Relaxed structures from a DFT study of the reaction C2H4(g) → C2H4* (addition to dangling bonds; one C atom bonds to the bare site) at a bare C atom on otherwise H-covered 4H-SiC(000-1)

They can include metastable forms and reference structures, such as a clean host or a free molecule. Learned potentials proposed many of the starting structures, and made any amorphous part.

A slab (C50H27Si48, net moment 1 μB), relaxed in r2SCAN+rVV10 with the first 36 atoms held:
125
Lattice="10.6518 0 0 -5.3259 9.2247 0 0 0 25" pbc="T T F"
H 3.551 0 6
H 8.877 0 6
H 0.888 1.538 6
H 6.213 1.538 6
H -1.775 3.075 6
H 3.551 3.075 6
H 0.888 4.612 6
H 6.213 4.612 6
H -1.775 6.15 6
H 3.551 6.15 6
H -4.438 7.687 6
H 0.888 7.687 6
Si 3.551 0 7.49
Si 8.877 0 7.49
Si 0.888 1.538 7.49
Si 6.213 1.538 7.49
Si -1.775 3.075 7.49
Si 3.551 3.075 7.49
Si 0.888 4.612 7.49
Si 6.213 4.612 7.49
Si -1.775 6.15 7.49
Si 3.551 6.15 7.49
Si -4.438 7.687 7.49
Si 0.888 7.687 7.49
C 0 0 8.117
C 5.326 0 8.117
C 2.663 1.538 8.117
C 7.989 1.538 8.117
C 0 3.075 8.117
C 5.326 3.075 8.117
C -2.663 4.612 8.117
C 2.663 4.612 8.117
C 0 6.15 8.117
C 5.326 6.15 8.117
C -2.663 7.687 8.117
C 2.663 7.687 8.117
Si 0 -0.001 10.007
Si 5.326 0 10.007
Si 2.663 1.538 10.008
Si 7.989 1.537 10.007
Si 0 3.075 10.007
Si 5.325 3.075 10.008
Si -2.662 4.612 10.007
Si 2.663 4.612 10.008
Si 5.326 6.15 10.007
Si 0 6.15 10.007
Si -2.663 7.687 10.007
Si 2.663 7.688 10.007
C 3.55 -0.001 10.641
C 8.877 0 10.642
C 0.887 1.537 10.641
C 6.214 1.537 10.641
C -1.775 3.075 10.642
C 3.551 3.075 10.645
C 0.887 4.613 10.641
C 6.214 4.612 10.641
C -1.775 6.15 10.642
C 3.55 6.15 10.641
C -4.438 7.687 10.643
C 0.887 7.687 10.642
Si 8.876 0 12.525
Si 0.885 1.535 12.524
Si 6.217 1.536 12.524
Si -1.776 3.075 12.526
Si 3.551 3.075 12.533
Si 0.885 4.614 12.524
Si 6.217 4.614 12.524
Si -1.775 6.15 12.526
Si 3.55 6.153 12.524
Si -4.438 7.687 12.526
Si 0.888 7.687 12.526
Si -1.775 9.221 12.524
C 4.442 1.53 13.148
C 1.766 3.075 13.147
C 4.442 4.62 13.147
C 1.776 0 13.157
C 9.762 1.537 13.156
C 7.101 3.075 13.155
C -0.889 4.613 13.157
C 1.775 6.149 13.156
C -3.55 6.151 13.157
C -0.887 7.686 13.157
C 4.438 7.689 13.157
C 1.777 9.223 13.155
Si 1.776 0 15.048
Si 7.102 -0.001 15.046
Si 9.761 1.537 15.046
Si 7.1 3.074 15.047
Si -0.89 4.612 15.048
Si 1.775 6.149 15.048
Si -3.549 6.15 15.048
Si -0.887 7.686 15.048
Si 4.439 7.689 15.047
Si 4.446 1.527 15.054
Si 1.763 3.075 15.051
Si 4.445 4.622 15.051
C 3.55 3.075 15.484
C 8.877 0 15.644
C 0.884 1.534 15.647
C 6.219 1.535 15.644
C 8.876 3.075 15.644
C 0.885 4.615 15.648
C 6.217 4.613 15.648
C -1.775 6.15 15.645
C 3.55 6.153 15.648
C -4.438 7.687 15.644
C 0.888 7.687 15.644
C -1.776 9.221 15.649
H 8.875 0.002 16.745
H 0.875 1.531 16.748
H 6.215 1.537 16.744
H 8.874 3.073 16.745
H 0.881 4.617 16.749
H 6.218 4.61 16.748
H -1.775 6.15 16.746
H 3.55 6.161 16.748
H -4.438 7.687 16.745
H 0.888 7.69 16.745
H -1.773 9.22 16.749
H 2.816 2.304 18.375
H 3.688 3.927 18.404
C 3.723 2.859 18.587
C 4.815 2.263 19.049
H 4.846 1.194 19.23
H 5.721 2.819 19.258
